Relaxed surfaces of InBr3 (C2/m)

Miller indices refer to the conventional cell with roughly a = 6.6 Å, b = 11.6 Å, c = 6.6 Å, beta = 109.0°. A slab's termination, or an adsorbate's site, needn't be the most stable one. Unless it was free, the lattice is the bulk crystal's, which may come from another functional.

A (001) slab (12 Br and 4 In atoms), relaxed in r2SCAN+rVV10:
16
Lattice="6.6761 0 0 3.334 5.784 0 0 0 23.714" pbc="T T F"
Br 1.769 0.923 7.13
Br 5.112 2.707 7.123
Br 8.326 4.712 7.13
In 3.958 0.855 8.687
In 7.293 2.782 8.687
Br 2.808 2.719 10.237
Br 6.252 4.709 10.237
Br 6.14 0.928 10.256
Br 3.927 0.783 13.477
Br 7.371 2.773 13.477
Br 4.039 4.564 13.458
In 2.886 2.71 15.027
In 6.221 4.637 15.027
Br 1.852 0.78 16.584
Br 5.067 2.785 16.591
Br 8.409 4.569 16.584

A (11-2) slab (24 Br and 8 In atoms), relaxed in r2SCAN+rVV10:
32
Lattice="6.6761 0 0 1.0497 11.576 0 0 0 27.2731" pbc="T T F"
Br 2.908 9.707 7.156
Br 4.58 6.399 7.941
Br 6.2 10.986 7.893
In 5 8.739 8.617
Br 1.617 1.386 9.089
In 1.709 10.48 9.404
Br 7.328 8.073 9.831
Br 5.106 3.15 10.202
Br 3.894 9.64 10.802
Br 1.782 4.622 11.156
In 0.607 2.223 11.443
Br 7.29 11.331 11.702
Br 4.979 6.316 12.361
In 3.947 3.847 12.534
Br 2.788 1.428 12.805
Br 1.746 7.977 13.501
Br 6.14 2.928 13.772
Br 5.098 9.476 14.468
In 3.939 7.058 14.739
Br 2.907 4.589 14.912
Br 1.647 11.15 15.571
In 7.279 8.682 15.83
Br 6.104 6.283 16.117
Br 3.993 1.265 16.471
Br 2.781 7.755 17.071
Br 0.558 2.832 17.442
In 6.178 0.425 17.869
Br 6.27 9.519 18.184
In 2.886 2.166 18.656
Br 3.307 4.506 19.332
Br 2.736 11.495 19.38
Br 4.979 1.198 20.117

A (111) slab (18 Br and 6 In atoms), relaxed in r2SCAN+rVV10:
24
Lattice="6.6761 0 0 -2.2762 9.8576 0 0 0 25.2124" pbc="T T F"
Br -0.399 9.205 7.155
Br 1.233 5.804 7.558
Br 5.155 0.522 8.062
In 1.683 8.052 8.484
Br 1.635 2.305 9.521
In -1.606 9.676 9.481
Br 4.018 7.235 9.573
Br 5.117 3.874 10.838
Br 0.567 8.631 10.773
Br 6.244 0.339 11.876
In 0.613 2.806 11.97
Br 1.781 5.224 11.987
Br 2.796 1.869 13.226
In 3.964 4.287 13.242
Br 5.009 6.753 13.336
Br -0.54 3.218 14.374
Br 1.733 8.319 14.44
Br -1.718 9.715 15.64
Br 2.941 4.787 15.691
In 3.906 7.274 15.731
In 0.617 8.898 16.728
Br -0.579 6.57 17.15
Br 3.343 1.289 17.655
Br 2.699 7.745 18.058

A (021) slab (18 Br and 6 In atoms), relaxed in r2SCAN+rVV10:
24
Lattice="6.6801 0 0 -1.2257 8.5207 0 0 0 26.3266" pbc="T T F"
Br 4.435 2.044 5.803
In 2.982 2.541 7.703
Br 2.333 5.085 7.775
Br 0.953 1.255 8.22
Br 5.516 6.411 9.294
Br 4.386 2.76 9.917
In 3.346 5.239 10.293
Br 2.19 7.642 10.603
Br 1.154 4.143 11.364
In 0.002 6.559 11.715
Br 0.198 0.482 12.127
Br 4.5 5.35 12.715
Br 3.406 1.815 13.611
Br 1.027 6.684 14.2
In 1.224 0.607 14.611
Br 0.072 3.022 14.962
Br 4.49 8.044 15.724
In 4.56 1.926 16.033
Br 3.52 4.406 16.41
Br 2.39 0.754 17.033
Br 0.272 5.91 18.106
Br 5.573 2.08 18.551
In 4.924 4.625 18.624
Br 3.471 5.122 20.524

A (001) slab (18 Br and 6 In atoms), relaxed in r2SCAN+rVV10 with the first 8 atoms held:
24
Lattice="6.6761 0 0 3.334 5.784 0 0 0 29.9741" pbc="T T F"
Br 4.051 4.544 13.43
Br 3.933 0.771 13.456
Br 7.378 2.762 13.456
In 2.894 2.698 14.987
In 6.227 4.625 14.987
Br 1.854 0.767 16.519
Br 5.07 2.779 16.544
Br 8.419 4.561 16.519
Br 1.769 0.923 7.13
Br 5.112 2.707 7.123
Br 8.326 4.712 7.13
In 3.958 0.855 8.687
In 7.293 2.782 8.687
Br 2.808 2.719 10.237
Br 6.252 4.709 10.237
Br 6.14 0.928 10.256
Br 6.323 0.611 19.718
Br 2.869 2.613 19.737
Br 6.313 4.604 19.737
In 1.829 0.684 21.287
In 8.504 4.541 21.287
Br 4.017 0.616 22.845
Br 7.471 2.611 22.845
Br 4.009 4.615 22.851
